Relaxed structures from a DFT study of these cases:
- tricarbonyl(trimethylenemethane)ruthenium adsorbed on a full inhibitor layer of (dimethylamino)trimethylsilane (bound by SiMe3(NMe2) + H* → SiC3H9* + C2H7N; 3.9 per nm²) on amorphous Ta2O5 with 4.7 OH per nm²
- the reaction Ru(tmm)(CO)3 → Ru(tmm)(CO)2* + CO (Ru(tmm)(CO)3 = tricarbonyl(trimethylenemethane)ruthenium) at a full inhibitor layer of (dimethylamino)trimethylsilane (bound by SiMe3(NMe2) + H* → SiC3H9* + C2H7N; 3.9 per nm²) on amorphous Ta2O5 with 4.7 OH per nm²
- the reaction O-H* + Ru(tmm)(CO)3 → O-Ru(CO)3(tmm·H)* (Ru(tmm)(CO)3 = tricarbonyl(trimethylenemethane)ruthenium) at a full inhibitor layer of (dimethylamino)trimethylsilane (bound by SiMe3(NMe2) + H* → SiC3H9* + C2H7N; 3.9 per nm²) on amorphous Ta2O5 with 4.7 OH per nm²
- tricarbonyl(trimethylenemethane)ruthenium adsorbed on a full inhibitor layer of (dimethylamino)trimethylsilane (bound by SiMe3(NMe2) + H* → SiC3H9* + C2H7N; 3.9 per nm²), less one molecule per cell, on amorphous Ta2O5 with 4.7 OH per nm²
- the reaction O-H* + Ru(tmm)(CO)3 → O-Ru(CO)3(tmm·H)* (Ru(tmm)(CO)3 = tricarbonyl(trimethylenemethane)ruthenium) at a full inhibitor layer of (dimethylamino)trimethylsilane (bound by SiMe3(NMe2) + H* → SiC3H9* + C2H7N; 3.9 per nm²), less one molecule per cell, on amorphous Ta2O5 with 4.7 OH per nm²
- the reaction Ru(tmm)(CO)3 → Ru(tmm)(CO)2* + CO (Ru(tmm)(CO)3 = tricarbonyl(trimethylenemethane)ruthenium) at a full inhibitor layer of (dimethylamino)trimethylsilane (bound by SiMe3(NMe2) + H* → SiC3H9* + C2H7N; 3.9 per nm²), less one molecule per cell, on amorphous Ta2O5 with 4.7 OH per nm²

They can include metastable forms and reference structures, such as a clean host or a free molecule. Learned potentials proposed many of the starting structures, and made any amorphous part.

A slab (C22H58O69RuSi5Ta24), relaxed in r2SCAN+rVV10 with the first 49 atoms held:
179
Lattice="11.1278 0 0 -0.443 11.4116 0 0 0 32.5" pbc="T T F"
H 3.724 9.519 6
H 2.882 7.387 6.176
O 2.842 9.295 6.318
O 2.924 6.495 6.567
H 0.595 9.244 6.573
H 1.854 0.684 7.546
O 0.745 9.534 7.479
H 6.773 5.905 7.679
O 9.882 7.999 7.74
O 7.698 6.181 7.752
O 4.599 10.291 7.785
O 2.536 0.328 8.125
O 4.84 5.154 8.054
Ta 2.679 9.712 8.248
Ta 3.183 6.081 8.387
O 7.596 0.341 8.471
O 9.711 10.951 8.577
H 5.228 4.593 8.747
O 1.61 5.16 8.701
O 10.525 2.332 8.774
O 10.202 5.142 8.752
Ta 9.133 6.652 8.841
O 3.209 7.957 8.753
Ta 5.841 0.005 9.033
O 1.934 2.64 8.963
Ta 10.502 9.309 9.037
O 4.866 1.625 9.154
Ta 9.224 1.087 9.33
Ta 0.371 3.85 9.551
O 7.918 2.576 9.663
O 1.227 9.525 9.707
Ta 3.028 1.444 9.814
O 8.508 8.423 9.819
O 3.427 10.754 9.916
O -0.254 7.551 10.129
O 3.652 5.793 10.381
O 8.093 5.995 10.474
O 5.946 4.169 10.618
O 5.814 10.594 10.649
Ta 7.89 4.029 10.814
O 9.86 3.814 10.904
O 9.649 0.663 11.041
O 5.704 8.032 10.97
O 10.435 9.963 11.014
O 1.763 1.004 11.234
O 3.557 2.826 11.165
O 1.224 3.877 11.188
Ta 7.494 7.897 11.373
O 2.809 8.551 11.393
Ta 4.319 4.604 11.545
Ta 0.81 8.416 11.554
Ta 4.373 9.525 11.613
Ta -0.188 11.401 12.201
O 1.234 6.771 12.433
O 7.712 9.42 12.435
O 3.789 11.237 12.519
O -0.046 2.024 12.591
O 7.996 3.484 12.581
Ta 1.945 2.738 12.72
O 10.204 8.1 12.73
O 0.992 9.976 12.728
O 2.902 4.638 12.938
O 5.357 5.501 12.891
Ta 10.011 3.579 13.006
O 9.917 5.425 12.971
O 7.665 6.819 12.994
O 4.823 9.041 13.363
O 3.605 2.357 13.683
O 9.731 11.106 13.681
O 1.695 0.891 13.761
O 0.767 3.934 13.82
Ta 3.567 0.461 14.1
Ta 1.746 5.84 14.064
Ta 9.633 6.993 14.07
Ta 8.223 10.15 14.134
O 6.789 11.35 14.215
Ta 6.459 5.958 14.32
O 2.933 7.292 14.377
O 9.382 3.268 14.798
O 0.117 6.593 14.941
O 8.584 8.44 14.916
O 2.955 10.161 15.027
O 8.291 5.714 15.165
Ta 4.019 8.596 15.164
O 6.264 4.279 15.272
O 5.561 7.203 15.257
H 0.018 9.959 15.313
O 4.996 0.801 15.459
O 2.376 5.095 15.714
Ta 7.972 3.842 15.95
H 2.004 1.979 16.007
Ta 6.682 0.313 16.078
O 5.611 9.712 16.064
H 10.734 1.458 16.17
O 8.19 10.753 16.155
O 7.453 2.053 16.28
H 3.676 2.426 16.447
C -0.201 9.728 16.357
H 10.749 8.657 16.45
H 10.911 3.842 16.568
H 6.095 9.152 16.686
C 2.634 2.446 16.769
H 0.717 9.941 16.907
O 3.51 8.196 16.964
Si 2.118 4.206 17.067
H 7.851 7.518 17.133
Si 9.567 10.747 17.119
C 10.558 1.103 17.19
C 0.293 4.328 17.404
H -0.019 5.372 17.417
H 9.812 1.75 17.65
H 6.228 6.96 17.582
H 0.362 1.215 17.744
H 2.553 1.854 17.684
O 8.179 4.473 17.709
H 2.17 10.925 17.78
O 6.601 0.141 18
C 7.229 7.177 17.964
H 1.006 7.375 18.019
H 4.158 5.112 18.074
H 3.884 10.985 18.152
H -0.04 3.852 18.327
C 3.157 4.886 18.454
Si 3.041 8.696 18.463
C 2.934 10.553 18.464
H 5.371 2.886 18.602
H 7.142 7.991 18.688
Si 7.94 5.695 18.838
H 9.283 8.937 18.778
C 9.179 10.023 18.797
H 2.736 5.805 18.855
C 1.367 7.96 18.869
H 10.238 6.638 19.002
H 0.627 8.739 19.067
H 8.169 10.261 19.129
H 4.24 1.681 19.212
H 8.408 2.568 19.167
H 3.259 4.167 19.271
C 5.199 2.164 19.404
Si 6.567 0.907 19.468
H 2.704 10.931 19.464
H 5.25 8.657 19.583
H 9.874 10.403 19.552
C 9.548 6.116 19.662
H 4.478 7.071 19.673
H 1.396 7.305 19.742
C 4.298 8.145 19.725
H 5.757 4.914 19.757
H 0.909 0.675 19.927
H 9.035 1.06 19.854
C 8.189 1.748 19.853
H 0.891 2.512 19.912
H 10.05 5.226 20.044
C 6.748 5.138 20.15
H 5.115 2.718 20.342
C 1.139 1.599 20.442
H 9.344 6.771 20.515
H 7.112 4.265 20.692
H 3.947 8.378 20.734
H 4.791 10.676 20.782
H 8.115 2.171 20.86
H 6.642 5.955 20.87
H 6.516 10.301 20.901
C 5.787 11.113 20.851
C 2.22 1.612 21.377
H 2.139 3.764 21.628
H 1.726 10.871 21.658
H 6.289 0.245 21.8
C 2.379 0.41 22.135
C 2.362 2.825 22.12
O 9.201 10.731 22.401
C 10.39 0.183 22.491
C 10.39 3.03 22.526
O 9.641 3.895 22.483
Ru 0.535 1.607 22.598
H 3.104 0.39 22.938
H 3.087 2.866 22.922
C 0.735 1.601 24.501
O 0.905 1.592 25.632

A slab (C22H58O69RuSi5Ta24), relaxed in r2SCAN+rVV10 with the first 49 atoms held:
179
Lattice="11.1278 0 0 -0.443 11.4116 0 0 0 32.5" pbc="T T F"
H 3.724 9.519 6
H 2.882 7.387 6.176
O 2.842 9.295 6.318
O 2.924 6.495 6.567
H 0.595 9.244 6.573
H 1.854 0.684 7.546
O 0.745 9.534 7.479
H 6.773 5.905 7.679
O 9.882 7.999 7.74
O 7.698 6.181 7.752
O 4.599 10.291 7.785
O 2.536 0.328 8.125
O 4.84 5.154 8.054
Ta 2.679 9.712 8.248
Ta 3.183 6.081 8.387
O 7.596 0.341 8.471
O 9.711 10.951 8.577
H 5.228 4.593 8.747
O 1.61 5.16 8.701
O 10.525 2.332 8.774
O 10.202 5.142 8.752
Ta 9.133 6.652 8.841
O 3.209 7.957 8.753
Ta 5.841 0.005 9.033
O 1.934 2.64 8.963
Ta 10.502 9.309 9.037
O 4.866 1.625 9.154
Ta 9.224 1.087 9.33
Ta 0.371 3.85 9.551
O 7.918 2.576 9.663
O 1.227 9.525 9.707
Ta 3.028 1.444 9.814
O 8.508 8.423 9.819
O 3.427 10.754 9.916
O -0.254 7.551 10.129
O 3.652 5.793 10.381
O 8.093 5.995 10.474
O 5.946 4.169 10.618
O 5.814 10.594 10.649
Ta 7.89 4.029 10.814
O 9.86 3.814 10.904
O 9.649 0.663 11.041
O 5.704 8.032 10.97
O 10.435 9.963 11.014
O 1.763 1.004 11.234
O 3.557 2.826 11.165
O 1.224 3.877 11.188
Ta 7.494 7.897 11.373
O 2.809 8.551 11.393
Ta 4.319 4.604 11.545
Ta 0.809 8.416 11.554
Ta 4.373 9.525 11.614
Ta -0.187 11.4 12.202
O 1.236 6.77 12.431
O 7.712 9.419 12.437
O 3.787 11.237 12.519
O -0.047 2.024 12.589
O 7.996 3.486 12.583
Ta 1.945 2.737 12.72
O 10.205 8.099 12.731
O 0.992 9.976 12.728
O 2.901 4.637 12.935
O 5.358 5.499 12.891
Ta 10.011 3.578 13.007
O 9.917 5.425 12.972
O 7.666 6.818 12.993
O 4.822 9.04 13.363
O 3.604 2.356 13.683
O 9.731 11.105 13.68
O 1.694 0.889 13.76
O 0.767 3.933 13.818
Ta 3.566 0.46 14.1
Ta 1.747 5.839 14.062
Ta 9.635 6.991 14.072
Ta 8.223 10.15 14.136
O 6.788 11.349 14.218
Ta 6.461 5.959 14.32
O 2.93 7.293 14.381
O 9.384 3.27 14.801
O 0.119 6.591 14.943
O 8.586 8.44 14.917
O 2.955 10.161 15.03
O 8.293 5.714 15.163
Ta 4.019 8.596 15.166
O 6.266 4.28 15.272
O 5.561 7.205 15.255
H 0.028 9.991 15.324
O 4.995 0.801 15.459
O 2.386 5.082 15.703
H 1.986 1.967 16.012
Ta 7.972 3.841 15.952
Ta 6.68 0.313 16.08
O 5.609 9.713 16.069
H 10.706 1.479 16.183
O 8.189 10.755 16.158
O 7.453 2.053 16.279
H 3.666 2.398 16.442
H 10.741 8.675 16.439
C -0.202 9.747 16.363
H 10.92 3.884 16.572
H 6.092 9.154 16.693
C 2.626 2.431 16.768
H 0.711 9.945 16.927
O 3.511 8.194 16.966
Si 2.134 4.199 17.059
H 7.841 7.509 17.127
Si 9.562 10.757 17.126
C 10.543 1.116 17.202
C 0.314 4.342 17.416
H 0.019 5.391 17.458
H 6.22 6.956 17.591
H 0.353 1.23 17.747
H 2.542 1.847 17.687
H 9.798 1.756 17.675
O 8.178 4.472 17.712
H 2.168 10.922 17.764
O 6.598 0.146 18.003
C 7.224 7.173 17.965
H 0.941 7.497 17.971
H 4.226 4.976 18.065
H 3.878 10.982 18.144
H -0.018 3.847 18.329
C 3.196 4.885 18.422
Si 3.038 8.697 18.463
C 2.926 10.554 18.456
H 5.369 2.89 18.582
H 2.856 5.876 18.709
H 7.144 7.991 18.685
Si 7.936 5.694 18.841
H 9.296 8.941 18.779
C 9.178 10.026 18.802
C 1.365 7.955 18.867
H 10.247 6.611 19.011
H 8.165 10.251 19.134
H 4.226 1.694 19.187
H 8.398 2.567 19.182
H 0.665 8.721 19.206
H 3.2 4.244 19.307
C 5.185 2.174 19.387
Si 6.549 0.914 19.471
H 2.692 10.938 19.452
H 1.417 7.191 19.644
H 5.243 8.676 19.591
H 9.868 10.412 19.558
C 9.54 6.115 19.673
H 4.486 7.082 19.675
C 4.296 8.154 19.729
H 5.756 4.902 19.761
H 0.874 0.725 19.922
H 9.013 1.056 19.872
C 8.172 1.75 19.868
H 0.933 2.56 19.978
H 10.026 5.227 20.084
C 6.743 5.141 20.154
H 5.092 2.733 20.32
C 1.136 1.619 20.474
H 9.333 6.792 20.507
H 7.114 4.281 20.713
H 3.939 8.381 20.738
H 4.756 10.688 20.774
H 8.096 2.174 20.874
H 6.625 5.97 20.859
H 6.48 10.317 20.924
C 5.751 11.127 20.855
C 2.207 1.551 21.419
H 1.614 10.806 21.619
H 6.237 0.267 21.799
H 2.213 3.694 21.756
C 2.305 0.316 22.133
C 2.389 2.727 22.212
O 9.089 10.781 22.36
C 10.309 0.201 22.474
O 9.697 3.929 22.538
Ru 0.509 1.571 22.625
C 10.416 3.039 22.582
H 3.02 0.232 22.941
H 3.107 2.705 23.022
C 0.695 1.497 24.526
O 0.861 1.452 25.657

A slab (C22H58O69RuSi5Ta24), relaxed in r2SCAN+rVV10 with the first 49 atoms held:
179
Lattice="11.1278 0 0 -0.443 11.4116 0 0 0 32.5" pbc="T T F"
H 3.724 9.519 6
H 2.882 7.387 6.176
O 2.842 9.295 6.318
O 2.924 6.495 6.567
H 0.595 9.244 6.573
H 1.854 0.684 7.546
O 0.745 9.534 7.479
H 6.773 5.905 7.679
O 9.882 7.999 7.74
O 7.698 6.181 7.752
O 4.599 10.291 7.785
O 2.536 0.328 8.125
O 4.84 5.154 8.054
Ta 2.679 9.712 8.248
Ta 3.183 6.081 8.387
O 7.596 0.341 8.471
O 9.711 10.951 8.577
H 5.228 4.593 8.747
O 1.61 5.16 8.701
O 10.525 2.332 8.774
O 10.202 5.142 8.752
Ta 9.133 6.652 8.841
O 3.209 7.957 8.753
Ta 5.841 0.005 9.033
O 1.934 2.64 8.963
Ta 10.502 9.309 9.037
O 4.866 1.625 9.154
Ta 9.224 1.087 9.33
Ta 0.371 3.85 9.551
O 7.918 2.576 9.663
O 1.227 9.525 9.707
Ta 3.028 1.444 9.814
O 8.508 8.423 9.819
O 3.427 10.754 9.916
O -0.254 7.551 10.129
O 3.652 5.793 10.381
O 8.093 5.995 10.474
O 5.946 4.169 10.618
O 5.814 10.594 10.649
Ta 7.89 4.029 10.814
O 9.86 3.814 10.904
O 9.649 0.663 11.041
O 5.704 8.032 10.97
O 10.435 9.963 11.014
O 1.763 1.004 11.234
O 3.557 2.826 11.165
O 1.224 3.877 11.188
Ta 7.494 7.897 11.373
O 2.809 8.551 11.393
Ta 4.319 4.604 11.545
Ta 0.81 8.417 11.554
Ta 4.373 9.526 11.613
Ta -0.188 11.401 12.201
O 1.234 6.771 12.431
O 7.713 9.42 12.436
O 3.788 11.237 12.518
O -0.047 2.024 12.59
O 7.996 3.484 12.582
Ta 1.945 2.738 12.722
O 10.205 8.1 12.731
O 0.992 9.977 12.727
O 2.902 4.637 12.936
O 5.358 5.499 12.892
Ta 10.01 3.578 13.006
O 9.917 5.425 12.971
O 7.664 6.819 12.994
O 4.823 9.042 13.363
O 3.605 2.357 13.684
O 9.731 11.105 13.681
O 1.695 0.891 13.762
O 0.767 3.933 13.82
Ta 3.567 0.461 14.099
Ta 1.747 5.84 14.062
Ta 9.634 6.992 14.07
Ta 8.223 10.149 14.136
O 6.789 11.349 14.217
Ta 6.46 5.957 14.321
O 2.933 7.292 14.376
O 9.382 3.267 14.799
O 0.119 6.592 14.941
O 8.586 8.439 14.917
O 2.955 10.162 15.027
O 8.292 5.713 15.165
Ta 4.019 8.596 15.164
O 6.265 4.279 15.274
O 5.56 7.203 15.257
H 0.017 9.966 15.317
O 4.996 0.801 15.459
O 2.381 5.088 15.708
H 1.994 1.972 16.018
Ta 7.972 3.84 15.951
Ta 6.68 0.312 16.08
O 5.611 9.711 16.065
H 10.724 1.463 16.178
O 8.189 10.752 16.158
O 7.452 2.051 16.281
H 3.671 2.413 16.448
C -0.203 9.732 16.36
H 10.745 8.66 16.45
H 10.919 3.85 16.573
H 6.092 9.151 16.69
C 2.631 2.441 16.775
H 0.716 9.94 16.912
O 3.503 8.198 16.961
Si 2.127 4.206 17.064
H 7.86 7.515 17.133
Si 9.565 10.748 17.124
C 10.551 1.105 17.197
C 0.303 4.336 17.407
H -0.005 5.382 17.418
H 6.237 6.957 17.582
H 9.803 1.748 17.66
H 2.551 1.856 17.694
O 8.181 4.47 17.71
H 0.356 1.22 17.75
H 2.143 10.927 17.803
O 6.594 0.142 18.001
C 7.238 7.174 17.965
H 0.984 7.409 18.002
H 4.196 5.048 18.061
H 3.864 10.99 18.14
H -0.032 3.863 18.331
C 3.179 4.893 18.435
Si 3.037 8.696 18.462
C 2.921 10.553 18.469
H 5.362 2.885 18.595
H 7.15 7.989 18.688
Si 7.944 5.691 18.84
H 2.802 5.853 18.779
H 9.291 8.935 18.78
C 9.182 10.02 18.802
C 1.367 7.95 18.87
H 10.256 6.604 19.009
H 0.638 8.724 19.121
H 8.172 10.254 19.139
H 4.228 1.686 19.214
H 8.396 2.568 19.178
H 3.232 4.214 19.289
C 5.189 2.167 19.401
Si 6.554 0.907 19.47
H 2.712 10.926 19.476
H 5.248 8.676 19.573
H 9.879 10.401 19.554
C 9.551 6.104 19.67
H 4.497 7.079 19.656
H 1.409 7.254 19.71
C 4.304 8.151 19.717
H 5.76 4.907 19.754
H 0.905 0.693 19.927
H 9.021 1.054 19.85
C 8.177 1.745 19.859
H 0.946 2.529 19.935
C 6.748 5.139 20.15
H 10.037 5.212 20.072
H 5.109 2.725 20.336
C 1.155 1.603 20.458
H 9.35 6.775 20.51
H 7.113 4.273 20.703
H 3.957 8.372 20.73
H 4.767 10.686 20.785
H 8.108 2.159 20.869
H 6.633 5.963 20.861
H 6.488 10.298 20.903
C 5.766 11.116 20.853
C 2.221 1.57 21.411
H 2.204 3.721 21.69
H 1.65 10.829 21.664
H 6.273 0.247 21.802
C 2.325 0.355 22.157
C 2.386 2.768 22.173
O 9.117 10.79 22.373
C 10.332 0.217 22.475
C 10.41 3.06 22.521
O 9.683 3.943 22.465
Ru 0.516 1.604 22.604
H 3.036 0.301 22.972
H 3.098 2.775 22.989
C 0.684 1.575 24.51
O 0.822 1.554 25.645

A slab (C15H52O66Si5Ta24), relaxed in r2SCAN+rVV10 with the first 49 atoms held:
162
Lattice="11.1278 0 0 -0.443 11.4116 0 0 0 30" pbc="T T F"
H 3.724 9.519 6
H 2.882 7.387 6.176
O 2.842 9.295 6.318
O 2.924 6.495 6.567
H 0.595 9.244 6.573
H 1.854 0.684 7.546
O 0.745 9.534 7.479
H 6.773 5.905 7.679
O 9.882 7.999 7.74
O 7.698 6.181 7.752
O 4.599 10.291 7.785
O 2.536 0.328 8.125
O 4.84 5.154 8.054
Ta 2.679 9.712 8.248
Ta 3.183 6.081 8.387
O 7.596 0.341 8.471
O 9.711 10.951 8.577
H 5.228 4.593 8.747
O 1.61 5.16 8.701
O 10.525 2.332 8.774
O 10.202 5.142 8.752
Ta 9.133 6.652 8.841
O 3.209 7.957 8.753
Ta 5.841 0.005 9.033
O 1.934 2.64 8.963
Ta 10.502 9.309 9.037
O 4.866 1.625 9.154
Ta 9.224 1.087 9.33
Ta 0.371 3.85 9.551
O 7.918 2.576 9.663
O 1.227 9.525 9.707
Ta 3.028 1.444 9.814
O 8.508 8.423 9.819
O 3.427 10.754 9.916
O -0.254 7.551 10.129
O 3.652 5.793 10.381
O 8.093 5.995 10.474
O 5.946 4.169 10.618
O 5.814 10.594 10.649
Ta 7.89 4.029 10.814
O 9.86 3.814 10.904
O 9.649 0.663 11.041
O 5.704 8.032 10.97
O 10.435 9.963 11.014
O 1.763 1.004 11.234
O 3.557 2.826 11.165
O 1.224 3.877 11.188
Ta 7.494 7.897 11.373
O 2.809 8.551 11.393
Ta 4.319 4.604 11.545
Ta 0.809 8.417 11.554
Ta 4.372 9.525 11.614
Ta -0.188 11.4 12.201
O 1.237 6.77 12.425
O 7.713 9.417 12.441
O 3.788 11.237 12.52
O -0.049 2.023 12.589
O 7.996 3.485 12.583
Ta 1.943 2.738 12.719
O 10.208 8.098 12.733
O 0.993 9.977 12.727
O 2.899 4.639 12.928
O 5.358 5.497 12.893
Ta 10.01 3.578 13.007
O 9.914 5.425 12.97
O 7.665 6.821 12.996
O 4.816 9.037 13.365
O 3.601 2.359 13.687
O 9.73 11.105 13.679
O 1.693 0.89 13.76
O 0.762 3.933 13.81
Ta 3.566 0.462 14.099
Ta 1.743 5.838 14.058
Ta 9.633 6.991 14.072
Ta 8.224 10.151 14.141
O 6.79 11.351 14.221
Ta 6.459 5.957 14.322
O 2.915 7.299 14.401
O 9.392 3.272 14.809
O 0.117 6.584 14.944
O 8.592 8.443 14.923
O 2.957 10.165 15.034
O 8.291 5.716 15.165
Ta 4.019 8.599 15.171
O 6.267 4.281 15.279
O 5.555 7.201 15.257
H 0.077 10.092 15.345
O 5.001 0.8 15.453
O 2.393 5.037 15.664
H 1.967 1.942 16.049
Ta 7.978 3.84 15.952
Ta 6.681 0.314 16.085
O 5.622 9.712 16.062
O 8.198 10.774 16.161
H 10.798 1.511 16.288
O 7.449 2.056 16.289
H 3.671 2.313 16.448
H 10.738 8.722 16.368
C -0.188 9.793 16.361
H 6.084 9.156 16.704
C 2.637 2.396 16.785
H 10.974 3.91 16.785
O 3.53 8.212 16.98
H 0.705 9.945 16.969
Si 2.229 4.188 17.053
H 7.849 7.506 17.136
Si 9.565 10.773 17.139
C 10.536 1.133 17.28
C 0.453 4.381 17.563
H 0.177 5.433 17.603
H 6.23 6.936 17.588
H 2.544 1.834 17.717
H 9.75 1.768 17.686
O 8.214 4.47 17.709
H 4.469 4.709 17.841
H 2.189 10.895 17.758
H 0.285 1.234 17.923
H 0.841 7.677 17.942
O 6.58 0.143 18.008
C 7.23 7.16 17.968
C 3.468 4.908 18.234
H 3.347 5.988 18.258
H 3.843 10.971 18.322
H 0.203 3.91 18.515
Si 3.034 8.665 18.486
C 2.87 10.519 18.52
H 5.285 2.815 18.68
H 7.138 7.974 18.692
H 9.313 8.912 18.74
Si 7.944 5.681 18.842
C 9.189 9.994 18.794
C 1.403 7.838 18.864
H 10.258 6.587 19.074
H 8.176 10.205 19.137
H 8.374 2.558 19.189
H 3.405 4.513 19.25
H 1.537 6.87 19.35
H 4.203 1.607 19.363
Si 6.558 0.871 19.496
C 5.165 2.101 19.497
H 0.792 8.459 19.525
H 2.52 10.867 19.496
H 5.246 8.659 19.6
H 9.887 10.365 19.55
H 5.755 4.876 19.723
C 9.525 6.104 19.715
H 4.486 7.07 19.726
C 4.299 8.143 19.754
H 9.021 1.05 19.851
C 8.171 1.732 19.871
C 6.737 5.107 20.133
H 9.992 5.219 20.152
H 5.13 2.666 20.431
H 9.293 6.796 20.531
H 7.1 4.235 20.677
H 3.948 8.393 20.759
H 4.83 10.612 20.822
H 8.11 2.143 20.884
H 6.611 5.922 20.852
H 6.553 10.231 20.873
C 5.827 11.047 20.864
H 6.361 0.161 21.819

A slab (C19H50O69RuSi4Ta24), relaxed in r2SCAN+rVV10 with the first 49 atoms held:
167
Lattice="11.1278 0 0 -0.443 11.4116 0 0 0 32.5" pbc="T T F"
H 3.724 9.519 6
H 2.882 7.387 6.176
O 2.842 9.295 6.318
O 2.924 6.495 6.567
H 0.595 9.244 6.573
H 1.854 0.684 7.546
O 0.745 9.534 7.479
H 6.773 5.905 7.679
O 9.882 7.999 7.74
O 7.698 6.181 7.752
O 4.599 10.291 7.785
O 2.536 0.328 8.125
O 4.84 5.154 8.054
Ta 2.679 9.712 8.248
Ta 3.183 6.081 8.387
O 7.596 0.341 8.471
O 9.711 10.951 8.577
H 5.228 4.593 8.747
O 1.61 5.16 8.701
O 10.525 2.332 8.774
O 10.202 5.142 8.752
Ta 9.133 6.652 8.841
O 3.209 7.957 8.753
Ta 5.841 0.005 9.033
O 1.934 2.64 8.963
Ta 10.502 9.309 9.037
O 4.866 1.625 9.154
Ta 9.224 1.087 9.33
Ta 0.371 3.85 9.551
O 7.918 2.576 9.663
O 1.227 9.525 9.707
Ta 3.028 1.444 9.814
O 8.508 8.423 9.819
O 3.427 10.754 9.916
O -0.254 7.551 10.129
O 3.652 5.793 10.381
O 8.093 5.995 10.474
O 5.946 4.169 10.618
O 5.814 10.594 10.649
Ta 7.89 4.029 10.814
O 9.86 3.814 10.904
O 9.649 0.663 11.041
O 5.704 8.032 10.97
O 10.435 9.963 11.014
O 1.763 1.004 11.234
O 3.557 2.826 11.165
O 1.224 3.877 11.188
Ta 7.494 7.897 11.373
O 2.809 8.551 11.393
Ta 4.318 4.605 11.549
Ta 0.811 8.418 11.557
Ta 4.373 9.521 11.613
Ta -0.192 11.403 12.198
O 1.25 6.782 12.449
O 7.721 9.41 12.445
O 3.775 11.227 12.499
O -0.056 2.027 12.569
O 7.998 3.493 12.586
Ta 1.935 2.737 12.718
O 10.216 8.098 12.736
O 1.003 9.985 12.717
O 2.9 4.637 12.936
O 5.362 5.494 12.899
Ta 10.018 3.584 12.992
O 9.92 5.43 12.978
O 7.668 6.827 13.007
O 4.813 9.032 13.367
O 3.571 2.338 13.68
O 9.73 11.093 13.674
O 1.648 0.889 13.762
O 0.756 3.935 13.806
Ta 3.513 0.427 14.071
Ta 1.738 5.828 14.075
Ta 9.636 7.002 14.08
Ta 8.223 10.156 14.148
O 6.757 11.345 14.152
Ta 6.461 5.954 14.333
O 2.926 7.272 14.445
O 9.411 3.229 14.798
O 8.623 8.463 14.947
O 0.117 6.599 14.954
O 2.934 10.139 15.008
O 8.306 5.706 15.169
Ta 4.029 8.592 15.176
O 6.28 4.295 15.302
O 5.561 7.194 15.277
O 4.92 0.828 15.405
H 0.186 10.716 15.624
O 2.352 5.023 15.691
Ta 8.017 3.824 15.925
Ta 6.624 0.352 15.977
O 5.639 9.733 16.003
O 8.184 10.858 16.106
H 1.691 2.049 16.239
H -0.255 9.101 16.192
O 7.398 2.059 16.261
H 3.443 2.19 16.54
C -0.162 10.147 16.488
H 10.412 1.767 16.732
H 5.961 9.296 16.801
C 2.452 2.435 16.924
O 3.585 8.302 17.018
Si 2.296 4.275 17.145
H 0.622 10.195 17.245
Si 9.421 10.853 17.235
H 7.692 7.219 17.374
H 0.302 5.662 17.547
H 2.467 11.045 17.471
C 10.205 1.222 17.659
H -0.105 3.952 17.662
O 8.411 4.324 17.684
H 4.664 4.54 17.682
H 6.102 6.529 17.722
O 6.5 0.045 17.896
H 2.335 1.921 17.882
C 0.653 4.697 17.915
C 3.739 4.888 18.149
H 0.807 7.981 18.132
H 9.39 1.728 18.178
H 3.766 5.979 18.156
C 7.069 6.785 18.162
H -0.022 1.292 18.275
C 2.888 10.719 18.422
H 6.91 0.623 18.545
H 9.023 8.777 18.501
Si 3.1 8.87 18.495
H 3.857 11.21 18.531
C 8.928 9.842 18.722
Si 7.905 5.319 18.939
H 6.896 7.553 18.918
H 0.708 4.754 19.003
C 1.512 8.005 18.965
H 7.901 10.038 19.032
H 3.718 4.527 19.18
H 2.234 11.07 19.225
H 1.703 6.974 19.269
H 6.106 3.666 19.429
H 10.067 6.476 19.425
H 5.312 9.058 19.589
H 9.585 10.057 19.57
H 1.028 8.516 19.803
C 4.391 8.507 19.795
H 0.455 2.574 19.922
H 4.627 7.445 19.883
C 6.756 4.319 20.013
C 9.355 5.854 19.969
H 0.55 0.125 20.238
O 8.021 1.11 20.33
H 9.892 4.99 20.368
H 6.116 4.981 20.603
H 7.322 3.699 20.712
H 8.979 6.432 20.818
H 4.02 8.85 20.766
C 0.648 2.682 20.981
C 8.894 1.297 21.05
C 0.739 0.291 21.291
H 0.86 3.687 21.326
C 1.194 1.581 21.71
H 0.586 10.832 21.867
Ru 10.319 1.574 22.285
C 1.265 1.768 23.125
C 9.567 3.125 23.119
H 1.49 2.755 23.51
C 9.707 0.283 23.559
O 9.152 4.079 23.595
H 1.56 0.934 23.749
O 8.937 10.912 24.326
